Relaxed structures from a DFT study of an adlayer of EtCp on Rh(211)

They can include metastable forms and reference structures, such as a clean host or a free molecule. Learned potentials proposed many of the starting structures, and made any amorphous part.

A slab (C14H18Rh120), relaxed in rev-vdW-DF2 with the first 60 atoms held:
152
Lattice="13.4753 0 0 -2.6951 13.2031 0 0 0 30" pbc="T T F"
Rh 6.738 0 6
Rh -0.27 1.32 6
Rh 6.199 2.641 6
Rh -0.808 3.961 6
Rh 5.66 5.281 6
Rh -1.347 6.601 6
Rh 5.121 7.922 6
Rh -1.887 9.242 6
Rh 4.582 10.562 6
Rh -2.426 11.883 6
Rh 2.156 0.44 6.778
Rh 8.624 1.76 6.778
Rh 1.617 3.081 6.778
Rh 8.085 4.401 6.778
Rh 1.078 5.721 6.778
Rh 7.546 7.042 6.778
Rh 0.539 8.362 6.778
Rh 7.007 9.682 6.778
Rh 0 11.002 6.778
Rh 6.468 12.323 6.778
Rh 11.05 0.88 7.556
Rh 4.043 2.2 7.556
Rh 10.511 3.521 7.556
Rh 3.504 4.841 7.556
Rh 9.972 6.161 7.556
Rh 2.965 7.482 7.556
Rh 9.433 8.802 7.556
Rh 2.426 10.122 7.556
Rh 8.894 11.443 7.556
Rh 1.887 12.763 7.556
Rh 0 0 8.334
Rh 6.468 1.32 8.334
Rh -0.539 2.641 8.334
Rh 5.929 3.961 8.334
Rh -1.078 5.281 8.334
Rh 5.39 6.601 8.334
Rh -1.617 7.922 8.334
Rh 4.851 9.242 8.334
Rh -2.156 10.562 8.334
Rh 4.312 11.883 8.334
Rh 8.894 0.44 9.112
Rh 1.887 1.76 9.112
Rh 8.355 3.081 9.112
Rh 1.347 4.401 9.112
Rh 7.816 5.721 9.112
Rh 0.808 7.042 9.112
Rh 7.277 8.362 9.112
Rh 0.27 9.682 9.112
Rh 6.738 11.002 9.112
Rh -0.269 12.323 9.112
Rh 4.312 0.88 9.89
Rh 10.78 2.2 9.89
Rh 3.773 3.521 9.89
Rh 10.241 4.841 9.89
Rh 3.234 6.161 9.89
Rh 9.702 7.482 9.89
Rh 2.695 8.802 9.89
Rh 9.163 10.122 9.89
Rh 2.156 11.443 9.89
Rh 8.624 12.763 9.89
Rh 6.718 0 10.665
Rh 13.186 1.317 10.659
Rh 6.183 2.638 10.657
Rh 12.65 3.958 10.659
Rh 5.643 5.274 10.659
Rh 12.108 6.601 10.665
Rh 5.1 7.919 10.659
Rh 11.574 9.24 10.657
Rh 4.565 10.56 10.659
Rh 11.033 11.876 10.659
Rh 2.128 0.424 11.397
Rh 8.594 1.766 11.419
Rh 1.598 3.076 11.384
Rh 8.061 4.384 11.419
Rh 1.055 5.728 11.39
Rh 7.518 7.026 11.397
Rh 0.508 8.368 11.419
Rh 6.988 9.678 11.384
Rh -0.025 10.985 11.419
Rh 6.445 12.33 11.39
Rh 11.046 0.903 12.198
Rh 4.043 2.191 12.177
Rh 10.51 3.52 12.188
Rh 3.501 4.852 12.178
Rh 9.976 6.142 12.197
Rh 2.961 7.505 12.198
Rh 9.433 8.792 12.177
Rh 2.425 10.122 12.188
Rh 8.891 11.454 12.178
Rh 1.89 12.744 12.197
Rh 13.464 0.013 13.035
Rh 6.463 1.317 13.043
Rh -0.535 2.651 13.037
Rh 5.923 3.961 13.039
Rh 12.397 5.272 13.027
Rh 5.379 6.614 13.035
Rh 11.853 7.919 13.043
Rh 4.855 9.252 13.037
Rh 11.313 10.563 13.039
Rh 4.312 11.873 13.028
Rh 8.879 0.404 13.681
Rh 1.864 1.77 13.691
Rh 1.335 4.389 13.689
Rh 7.784 5.752 13.68
Rh 0.794 7.005 13.68
Rh 7.254 8.371 13.691
Rh 6.725 10.99 13.689
Rh -0.302 12.353 13.68
Rh 8.301 3.068 13.819
Rh 0.216 9.669 13.819
Rh 4.245 0.902 14.411
Rh 3.714 3.509 14.411
Rh 3.183 6.116 14.41
Rh 9.635 7.504 14.411
Rh 9.104 10.11 14.411
Rh 8.574 12.717 14.41
Rh 10.722 2.168 14.471
Rh 10.162 4.845 14.467
Rh 2.636 8.769 14.471
Rh 2.076 11.447 14.467
C 8.427 3.099 15.978
H -0.608 5.649 15.998
C 0.341 9.7 15.977
H 4.777 12.258 15.999
C 9.509 2.131 16.267
H 7.39 2.876 16.253
C 9.01 4.43 16.26
C 1.424 8.733 16.267
H -0.696 9.476 16.253
C 0.922 11.031 16.26
H 8.397 5.286 16.55
H 0.308 11.887 16.548
H 9.311 1.101 16.565
C 10.712 2.855 16.566
C 10.405 4.293 16.59
H 1.227 7.703 16.566
C 2.626 9.458 16.566
C 2.317 10.896 16.59
C -0.767 5.312 17.036
C 4.619 11.92 17.037
H 11.593 2.433 17.051
H -0.31 4.315 17.128
H 3.508 9.037 17.052
H 5.078 10.923 17.127
H 10.783 6.294 17.231
H 2.692 12.898 17.232
C 11.217 5.289 17.374
C 3.127 11.894 17.374
H -0.229 5.993 17.713
H 5.155 12.601 17.714
H 11.092 5.046 18.448
H 3.003 11.649 18.448

A slab (C14H18Rh120), relaxed in rev-vdW-DF2 with the first 60 atoms held:
152
Lattice="13.4753 0 0 -2.6951 13.2031 0 0 0 30" pbc="T T F"
Rh 6.738 0 6
Rh -0.27 1.32 6
Rh 6.199 2.641 6
Rh -0.808 3.961 6
Rh 5.66 5.281 6
Rh -1.347 6.601 6
Rh 5.121 7.922 6
Rh -1.887 9.242 6
Rh 4.582 10.562 6
Rh -2.426 11.883 6
Rh 2.156 0.44 6.778
Rh 8.624 1.76 6.778
Rh 1.617 3.081 6.778
Rh 8.085 4.401 6.778
Rh 1.078 5.721 6.778
Rh 7.546 7.042 6.778
Rh 0.539 8.362 6.778
Rh 7.007 9.682 6.778
Rh 0 11.002 6.778
Rh 6.468 12.323 6.778
Rh 11.05 0.88 7.556
Rh 4.043 2.2 7.556
Rh 10.511 3.521 7.556
Rh 3.504 4.841 7.556
Rh 9.972 6.161 7.556
Rh 2.965 7.482 7.556
Rh 9.433 8.802 7.556
Rh 2.426 10.122 7.556
Rh 8.894 11.443 7.556
Rh 1.887 12.763 7.556
Rh 0 0 8.334
Rh 6.468 1.32 8.334
Rh -0.539 2.641 8.334
Rh 5.929 3.961 8.334
Rh -1.078 5.281 8.334
Rh 5.39 6.601 8.334
Rh -1.617 7.922 8.334
Rh 4.851 9.242 8.334
Rh -2.156 10.562 8.334
Rh 4.312 11.883 8.334
Rh 8.894 0.44 9.112
Rh 1.887 1.76 9.112
Rh 8.355 3.081 9.112
Rh 1.347 4.401 9.112
Rh 7.816 5.721 9.112
Rh 0.808 7.042 9.112
Rh 7.277 8.362 9.112
Rh 0.27 9.682 9.112
Rh 6.738 11.002 9.112
Rh -0.269 12.323 9.112
Rh 4.312 0.88 9.89
Rh 10.78 2.2 9.89
Rh 3.773 3.521 9.89
Rh 10.241 4.841 9.89
Rh 3.234 6.161 9.89
Rh 9.702 7.482 9.89
Rh 2.695 8.802 9.89
Rh 9.163 10.122 9.89
Rh 2.156 11.443 9.89
Rh 8.624 12.763 9.89
Rh 6.718 0 10.665
Rh 13.186 1.318 10.659
Rh 6.183 2.639 10.657
Rh 12.65 3.958 10.659
Rh 5.643 5.275 10.66
Rh 12.109 6.601 10.663
Rh 5.1 7.919 10.659
Rh 11.573 9.241 10.656
Rh 4.565 10.56 10.659
Rh 11.033 11.876 10.659
Rh 2.128 0.424 11.397
Rh 8.593 1.767 11.42
Rh 1.598 3.077 11.385
Rh 8.061 4.384 11.421
Rh 1.055 5.728 11.391
Rh 7.518 7.026 11.397
Rh 0.51 8.368 11.419
Rh 6.988 9.678 11.385
Rh -0.025 10.986 11.419
Rh 6.444 12.33 11.39
Rh 11.046 0.903 12.196
Rh 4.043 2.191 12.177
Rh 10.509 3.52 12.184
Rh 3.501 4.852 12.178
Rh 9.976 6.144 12.195
Rh 2.961 7.505 12.199
Rh 9.432 8.788 12.181
Rh 2.425 10.122 12.189
Rh 8.891 11.453 12.177
Rh 1.89 12.744 12.197
Rh 13.464 0.013 13.035
Rh 6.463 1.319 13.044
Rh -0.535 2.651 13.036
Rh 5.923 3.961 13.039
Rh -1.076 5.273 13.032
Rh 5.379 6.615 13.037
Rh -1.618 7.92 13.034
Rh 4.854 9.253 13.038
Rh 11.312 10.563 13.039
Rh 4.311 11.874 13.027
Rh 8.878 0.405 13.681
Rh 1.864 1.771 13.691
Rh 1.332 4.39 13.692
Rh 7.783 5.752 13.681
Rh 0.794 7.004 13.682
Rh 7.253 8.371 13.691
Rh 6.723 10.992 13.688
Rh -0.302 12.354 13.68
Rh 8.299 3.071 13.835
Rh 0.215 9.672 13.819
Rh 4.245 0.902 14.411
Rh 3.713 3.509 14.412
Rh 3.183 6.116 14.411
Rh 9.648 7.513 14.415
Rh 9.101 10.115 14.411
Rh 8.572 12.719 14.409
Rh 10.723 2.167 14.464
Rh 10.168 4.838 14.451
Rh 2.633 8.769 14.473
Rh 2.077 11.447 14.466
C 8.467 3.132 15.999
C 0.335 9.711 15.977
H 4.798 12.217 15.995
C 9.54 2.151 16.277
H 7.43 2.922 16.288
C 9.069 4.459 16.273
H 10.939 7.132 16.251
C 1.411 8.735 16.266
H -0.704 9.497 16.253
C 0.928 11.037 16.261
C 10.757 2.861 16.547
H 9.332 1.125 16.584
C 10.47 4.304 16.569
H 8.463 5.32 16.559
H 1.204 7.705 16.562
C 2.618 9.449 16.567
C 2.322 10.889 16.591
H 0.321 11.897 16.552
H 12.394 5.173 16.859
H 11.645 2.438 17.02
C 4.635 11.887 17.034
H 3.495 9.021 17.056
H 5.081 10.885 17.131
H 2.72 12.889 17.223
C 11.381 5.264 17.29
C 10.946 6.726 17.29
C 3.143 11.881 17.371
H 9.942 6.861 17.718
H 5.18 12.565 17.708
H 11.648 7.347 17.866
H 11.467 4.916 18.339
H 3.015 11.644 18.446

A slab (C14H18Rh120), relaxed in rev-vdW-DF2 with the first 60 atoms held:
152
Lattice="13.4753 0 0 -2.6951 13.2031 0 0 0 30" pbc="T T F"
Rh 6.738 0 6
Rh -0.27 1.32 6
Rh 6.199 2.641 6
Rh -0.808 3.961 6
Rh 5.66 5.281 6
Rh -1.347 6.601 6
Rh 5.121 7.922 6
Rh -1.887 9.242 6
Rh 4.582 10.562 6
Rh -2.426 11.883 6
Rh 2.156 0.44 6.778
Rh 8.624 1.76 6.778
Rh 1.617 3.081 6.778
Rh 8.085 4.401 6.778
Rh 1.078 5.721 6.778
Rh 7.546 7.042 6.778
Rh 0.539 8.362 6.778
Rh 7.007 9.682 6.778
Rh 0 11.002 6.778
Rh 6.468 12.323 6.778
Rh 11.05 0.88 7.556
Rh 4.043 2.2 7.556
Rh 10.511 3.521 7.556
Rh 3.504 4.841 7.556
Rh 9.972 6.161 7.556
Rh 2.965 7.482 7.556
Rh 9.433 8.802 7.556
Rh 2.426 10.122 7.556
Rh 8.894 11.443 7.556
Rh 1.887 12.763 7.556
Rh 0 0 8.334
Rh 6.468 1.32 8.334
Rh -0.539 2.641 8.334
Rh 5.929 3.961 8.334
Rh -1.078 5.281 8.334
Rh 5.39 6.601 8.334
Rh -1.617 7.922 8.334
Rh 4.851 9.242 8.334
Rh -2.156 10.562 8.334
Rh 4.312 11.883 8.334
Rh 8.894 0.44 9.112
Rh 1.887 1.76 9.112
Rh 8.355 3.081 9.112
Rh 1.347 4.401 9.112
Rh 7.816 5.721 9.112
Rh 0.808 7.042 9.112
Rh 7.277 8.362 9.112
Rh 0.27 9.682 9.112
Rh 6.738 11.002 9.112
Rh -0.269 12.323 9.112
Rh 4.312 0.88 9.89
Rh 10.78 2.2 9.89
Rh 3.773 3.521 9.89
Rh 10.241 4.841 9.89
Rh 3.234 6.161 9.89
Rh 9.702 7.482 9.89
Rh 2.695 8.802 9.89
Rh 9.163 10.122 9.89
Rh 2.156 11.443 9.89
Rh 8.624 12.763 9.89
Rh 13.19 1.319 10.656
Rh 6.182 2.638 10.659
Rh 12.65 3.955 10.659
Rh 5.641 5.281 10.664
Rh 12.108 6.599 10.659
Rh 5.105 7.92 10.656
Rh 11.572 9.24 10.659
Rh 4.565 10.556 10.659
Rh 11.031 11.883 10.664
Rh 4.023 13.2 10.659
Rh 2.126 0.447 11.42
Rh 8.605 1.756 11.385
Rh 1.592 3.064 11.421
Rh 8.062 4.408 11.391
Rh 1.05 5.706 11.397
Rh 7.516 7.049 11.42
Rh 0.52 8.358 11.385
Rh 6.982 9.665 11.421
Rh -0.023 11.01 11.391
Rh 6.44 12.307 11.397
Rh 11.05 0.867 12.181
Rh 4.042 2.2 12.185
Rh 10.507 3.531 12.178
Rh 3.507 4.824 12.196
Rh 9.968 6.184 12.197
Rh 2.964 7.468 12.181
Rh 9.432 8.801 12.185
Rh 2.422 10.133 12.178
Rh 8.898 11.425 12.196
Rh 1.883 12.786 12.197
Rh 0 -0.001 13.035
Rh 6.472 1.331 13.037
Rh 12.93 2.641 13.04
Rh 5.931 3.953 13.032
Rh 12.386 5.295 13.036
Rh 5.39 6.601 13.036
Rh -1.613 7.932 13.037
Rh 4.845 9.242 13.04
Rh -2.154 10.555 13.031
Rh 4.301 11.896 13.037
Rh 8.87 0.45 13.691
Rh 8.338 3.071 13.691
Rh 1.314 4.432 13.681
Rh 7.8 5.685 13.682
Rh 0.785 7.051 13.691
Rh 0.253 9.672 13.691
Rh 6.705 11.033 13.681
Rh -0.285 12.287 13.682
Rh 1.83 1.752 13.835
Rh 7.221 8.354 13.836
Rh 10.718 2.193 14.411
Rh 10.19 4.797 14.41
Rh 3.178 6.192 14.415
Rh 2.632 8.795 14.411
Rh 2.104 11.398 14.41
Rh 8.569 12.793 14.415
Rh 4.252 0.846 14.466
Rh 3.7 3.519 14.452
Rh 9.642 7.447 14.465
Rh 9.091 10.12 14.451
C 1.993 1.817 15.998
C 7.388 8.421 16
C 3.062 0.831 16.277
H 0.956 1.614 16.288
C 2.601 3.141 16.274
H 4.445 5.811 16.276
C 8.453 7.432 16.277
H 6.35 8.221 16.291
C 8 9.743 16.276
H 9.857 12.406 16.269
C 4.282 1.535 16.548
C 9.676 8.132 16.547
C 4.002 2.979 16.571
H 1.999 4.005 16.561
H 8.238 6.406 16.58
C 9.401 9.577 16.57
H 7.401 10.609 16.566
H 0.154 13.009 16.581
H 5.925 3.855 16.845
H 11.329 10.443 16.836
H 5.167 1.108 17.024
H 10.56 7.702 17.021
C 4.918 3.936 17.29
C 4.475 5.395 17.311
C 10.323 10.53 17.285
C 9.889 11.992 17.304
H 3.478 5.521 17.759
H 8.895 12.124 17.757
H 5.184 6.015 17.879
H 10.604 12.609 17.869
H 5.02 3.577 18.333
H 10.428 10.172 18.328

A slab (C21H27Rh120), relaxed in rev-vdW-DF2 with the first 60 atoms held:
168
Lattice="13.4753 0 0 -2.6951 13.2031 0 0 0 30" pbc="T T F"
Rh 6.738 0 6
Rh -0.27 1.32 6
Rh 6.199 2.641 6
Rh -0.808 3.961 6
Rh 5.66 5.281 6
Rh -1.347 6.601 6
Rh 5.121 7.922 6
Rh -1.887 9.242 6
Rh 4.582 10.562 6
Rh -2.426 11.883 6
Rh 2.156 0.44 6.778
Rh 8.624 1.76 6.778
Rh 1.617 3.081 6.778
Rh 8.085 4.401 6.778
Rh 1.078 5.721 6.778
Rh 7.546 7.042 6.778
Rh 0.539 8.362 6.778
Rh 7.007 9.682 6.778
Rh 0 11.002 6.778
Rh 6.468 12.323 6.778
Rh 11.05 0.88 7.556
Rh 4.043 2.2 7.556
Rh 10.511 3.521 7.556
Rh 3.504 4.841 7.556
Rh 9.972 6.161 7.556
Rh 2.965 7.482 7.556
Rh 9.433 8.802 7.556
Rh 2.426 10.122 7.556
Rh 8.894 11.443 7.556
Rh 1.887 12.763 7.556
Rh 0 0 8.334
Rh 6.468 1.32 8.334
Rh -0.539 2.641 8.334
Rh 5.929 3.961 8.334
Rh -1.078 5.281 8.334
Rh 5.39 6.601 8.334
Rh -1.617 7.922 8.334
Rh 4.851 9.242 8.334
Rh -2.156 10.562 8.334
Rh 4.312 11.883 8.334
Rh 8.894 0.44 9.112
Rh 1.887 1.76 9.112
Rh 8.355 3.081 9.112
Rh 1.347 4.401 9.112
Rh 7.816 5.721 9.112
Rh 0.808 7.042 9.112
Rh 7.277 8.362 9.112
Rh 0.27 9.682 9.112
Rh 6.738 11.002 9.112
Rh -0.269 12.323 9.112
Rh 4.312 0.88 9.89
Rh 10.78 2.2 9.89
Rh 3.773 3.521 9.89
Rh 10.241 4.841 9.89
Rh 3.234 6.161 9.89
Rh 9.702 7.482 9.89
Rh 2.695 8.802 9.89
Rh 9.163 10.122 9.89
Rh 2.156 11.443 9.89
Rh 8.624 12.763 9.89
Rh 13.192 1.317 10.654
Rh 6.18 2.636 10.659
Rh 12.65 3.956 10.655
Rh 5.639 5.282 10.661
Rh 12.11 6.605 10.663
Rh 5.104 7.921 10.66
Rh 11.579 9.241 10.662
Rh 4.572 10.556 10.66
Rh 11.035 11.878 10.67
Rh 4.023 13.199 10.66
Rh 2.133 0.436 11.424
Rh 8.603 1.754 11.385
Rh 1.594 3.062 11.415
Rh 8.06 4.408 11.391
Rh 1.048 5.718 11.398
Rh 7.518 7.049 11.417
Rh 0.523 8.382 11.42
Rh 6.992 9.667 11.416
Rh -0.013 10.993 11.425
Rh 6.446 12.307 11.397
Rh 11.05 0.865 12.18
Rh 4.042 2.196 12.185
Rh 10.504 3.53 12.176
Rh 3.506 4.833 12.191
Rh 9.966 6.184 12.199
Rh 2.961 7.495 12.197
Rh 9.434 8.802 12.192
Rh 2.428 10.127 12.185
Rh 8.902 11.421 12.205
Rh 1.885 12.771 12.213
Rh 13.469 0.002 13.034
Rh 6.469 1.325 13.04
Rh 12.921 2.638 13.035
Rh 5.93 3.953 13.03
Rh 12.376 5.283 13.03
Rh 5.388 6.606 13.033
Rh 11.852 7.929 13.024
Rh 4.848 9.252 13.037
Rh 11.315 10.553 13.028
Rh 4.31 11.892 13.025
Rh 8.873 0.45 13.693
Rh 8.336 3.068 13.691
Rh 1.305 4.418 13.672
Rh 7.798 5.683 13.679
Rh 0.78 7.007 13.667
Rh 6.711 11.033 13.684
Rh -0.297 12.317 13.67
Rh 1.814 1.767 13.832
Rh 7.221 8.356 13.818
Rh 0.221 9.663 13.887
Rh 10.717 2.193 14.412
Rh 3.698 3.528 14.447
Rh 10.188 4.794 14.41
Rh 3.187 6.154 14.399
Rh 2.164 11.429 14.439
Rh 8.567 12.793 14.417
Rh 4.236 0.879 14.468
Rh 9.633 7.441 14.481
Rh 2.65 8.757 14.482
Rh 9.093 10.116 14.482
C 1.964 1.891 15.992
C 7.321 8.396 15.967
C 0.177 8.927 15.97
C 0.158 10.359 16.013
H -0.699 8.285 16.078
H 4.923 10.808 16.074
H -0.742 10.961 16.138
H 6.276 8.202 16.237
H 10.276 12.226 16.25
C 3.012 0.887 16.263
H 0.924 1.707 16.286
C 2.598 3.202 16.271
H 4.397 5.842 16.328
C 8.369 7.392 16.255
C 1.547 8.489 16.311
C 7.942 9.708 16.269
C 1.509 10.845 16.351
C 4.247 1.562 16.546
H 8.136 6.361 16.529
C 3.995 3.012 16.571
H 2.013 4.079 16.555
C 9.588 8.073 16.579
C 9.325 9.521 16.617
C 2.355 9.658 16.552
H 7.35 10.577 16.558
H 0.07 13.076 16.574
H 1.751 7.508 16.747
H 5.924 3.888 16.811
H 5.119 1.12 17.034
H 1.649 11.73 16.981
H 10.439 7.624 17.095
C 4.543 10.851 17.109
H 4.032 11.819 17.224
C 4.93 3.954 17.287
H 4.139 8.722 17.263
H 11.227 10.153 17.338
C 9.983 11.928 17.276
C 4.482 5.41 17.353
C 3.604 9.679 17.39
H 8.936 12.235 17.434
C 10.168 10.426 17.477
H 5.396 10.84 17.804
H 3.508 5.52 17.853
H 5.216 6.024 17.897
H 10.603 12.501 17.983
H 5.064 3.572 18.319
H 3.289 9.715 18.453
H 9.938 10.174 18.532

A slab (C21H27Rh120), relaxed in rev-vdW-DF2 with the first 60 atoms held:
168
Lattice="13.4753 0 0 -2.6951 13.2031 0 0 0 30" pbc="T T F"
Rh 6.738 0 6
Rh -0.27 1.32 6
Rh 6.199 2.641 6
Rh -0.808 3.961 6
Rh 5.66 5.281 6
Rh -1.347 6.601 6
Rh 5.121 7.922 6
Rh -1.887 9.242 6
Rh 4.582 10.562 6
Rh -2.426 11.883 6
Rh 2.156 0.44 6.778
Rh 8.624 1.76 6.778
Rh 1.617 3.081 6.778
Rh 8.085 4.401 6.778
Rh 1.078 5.721 6.778
Rh 7.546 7.042 6.778
Rh 0.539 8.362 6.778
Rh 7.007 9.682 6.778
Rh 0 11.002 6.778
Rh 6.468 12.323 6.778
Rh 11.05 0.88 7.556
Rh 4.043 2.2 7.556
Rh 10.511 3.521 7.556
Rh 3.504 4.841 7.556
Rh 9.972 6.161 7.556
Rh 2.965 7.482 7.556
Rh 9.433 8.802 7.556
Rh 2.426 10.122 7.556
Rh 8.894 11.443 7.556
Rh 1.887 12.763 7.556
Rh 0 0 8.334
Rh 6.468 1.32 8.334
Rh -0.539 2.641 8.334
Rh 5.929 3.961 8.334
Rh -1.078 5.281 8.334
Rh 5.39 6.601 8.334
Rh -1.617 7.922 8.334
Rh 4.851 9.242 8.334
Rh -2.156 10.562 8.334
Rh 4.312 11.883 8.334
Rh 8.894 0.44 9.112
Rh 1.887 1.76 9.112
Rh 8.355 3.081 9.112
Rh 1.347 4.401 9.112
Rh 7.816 5.721 9.112
Rh 0.808 7.042 9.112
Rh 7.277 8.362 9.112
Rh 0.27 9.682 9.112
Rh 6.738 11.002 9.112
Rh -0.269 12.323 9.112
Rh 4.312 0.88 9.89
Rh 10.78 2.2 9.89
Rh 3.773 3.521 9.89
Rh 10.241 4.841 9.89
Rh 3.234 6.161 9.89
Rh 9.702 7.482 9.89
Rh 2.695 8.802 9.89
Rh 9.163 10.122 9.89
Rh 2.156 11.443 9.89
Rh 8.624 12.763 9.89
Rh 6.18 2.638 10.65
Rh 12.643 3.964 10.647
Rh 13.182 1.315 10.654
Rh 5.641 5.283 10.657
Rh 12.108 6.604 10.662
Rh 5.107 7.92 10.664
Rh 11.576 9.239 10.663
Rh 4.571 10.556 10.664
Rh 11.032 11.868 10.662
Rh 4.024 13.198 10.658
Rh 2.132 0.424 11.396
Rh 8.6 1.748 11.393
Rh 1.589 3.073 11.391
Rh 8.055 4.399 11.4
Rh 1.048 5.729 11.396
Rh 7.522 7.049 11.417
Rh 0.522 8.37 11.412
Rh 7.001 9.674 11.419
Rh -0.012 10.987 11.41
Rh 6.457 12.311 11.396
Rh 11.049 0.875 12.206
Rh 4.042 2.192 12.171
Rh 10.505 3.513 12.199
Rh 3.498 4.851 12.172
Rh 9.972 6.169 12.193
Rh 2.965 7.509 12.203
Rh 9.436 8.807 12.194
Rh 2.432 10.124 12.193
Rh 8.902 11.441 12.241
Rh 1.892 12.745 12.194
Rh 0.002 0 12.996
Rh 6.459 1.321 13.039
Rh -0.54 2.651 12.994
Rh 5.918 3.955 13.032
Rh -1.079 5.281 13.031
Rh 5.381 6.607 13.042
Rh -1.613 7.927 13.032
Rh 4.856 9.253 13.038
Rh -2.148 10.562 13.037
Rh 4.31 11.88 13.029
Rh 8.847 0.44 13.68
Rh 1.859 1.768 13.709
Rh 8.336 3.067 13.69
Rh 1.335 4.394 13.69
Rh 7.79 5.683 13.674
Rh 0.796 7.006 13.683
Rh 6.719 11.027 13.685
Rh -0.293 12.354 13.68
Rh 7.219 8.344 13.822
Rh 0.219 9.673 13.814
Rh 4.252 0.904 14.407
Rh 3.721 3.513 14.406
Rh 10.194 4.816 14.4
Rh 3.185 6.119 14.411
Rh 10.735 2.21 14.505
Rh 9.629 7.437 14.463
Rh 2.634 8.77 14.486
Rh 9.1 10.097 14.482
Rh 2.082 11.451 14.471
Rh 8.602 12.788 14.498
H 0.916 1.6 15.61
C 7.354 8.311 15.974
C 0.315 9.72 15.962
H 4.78 12.196 16.085
H -0.726 9.509 16.228
C 0.898 11.048 16.247
C 8.406 7.306 16.251
H 6.313 8.113 16.253
C 1.391 8.748 16.267
C 7.979 9.62 16.268
H 0.304 3.879 16.424
H 11.063 5.501 16.373
C 12.003 0 16.534
C 10.564 0.055 16.481
C 10.181 1.479 16.484
H 8.164 6.273 16.51
H 0.284 11.908 16.526
C 12.509 1.349 16.563
C 0.459 1.722 16.649
C 11.393 2.252 16.581
H 1.187 7.718 16.564
C 9.639 7.968 16.59
C 9.368 9.414 16.563
C 2.591 9.469 16.581
H 7.392 10.48 16.586
C 2.286 10.909 16.598
H 9.19 1.827 16.774
H 9.911 12.344 16.828
H 7.193 12.48 16.827
H 11.463 3.291 16.894
H 11.734 7.83 16.993
C 0.742 3.143 17.12
H 1.826 3.329 17.146
H 3.46 9.046 17.088
H 10.018 10.125 17.079
C 4.574 11.912 17.131
H 1.004 0.973 17.25
H 2.657 12.916 17.219
H 5.015 10.916 17.301
C 10.898 5.888 17.407
C 10.792 7.407 17.381
C 3.071 11.909 17.402
H 9.991 5.414 17.812
H 5.08 12.626 17.798
H 11.757 5.562 18.013
H 0.332 3.324 18.126
H 10.698 7.782 18.42
H 2.896 11.689 18.475
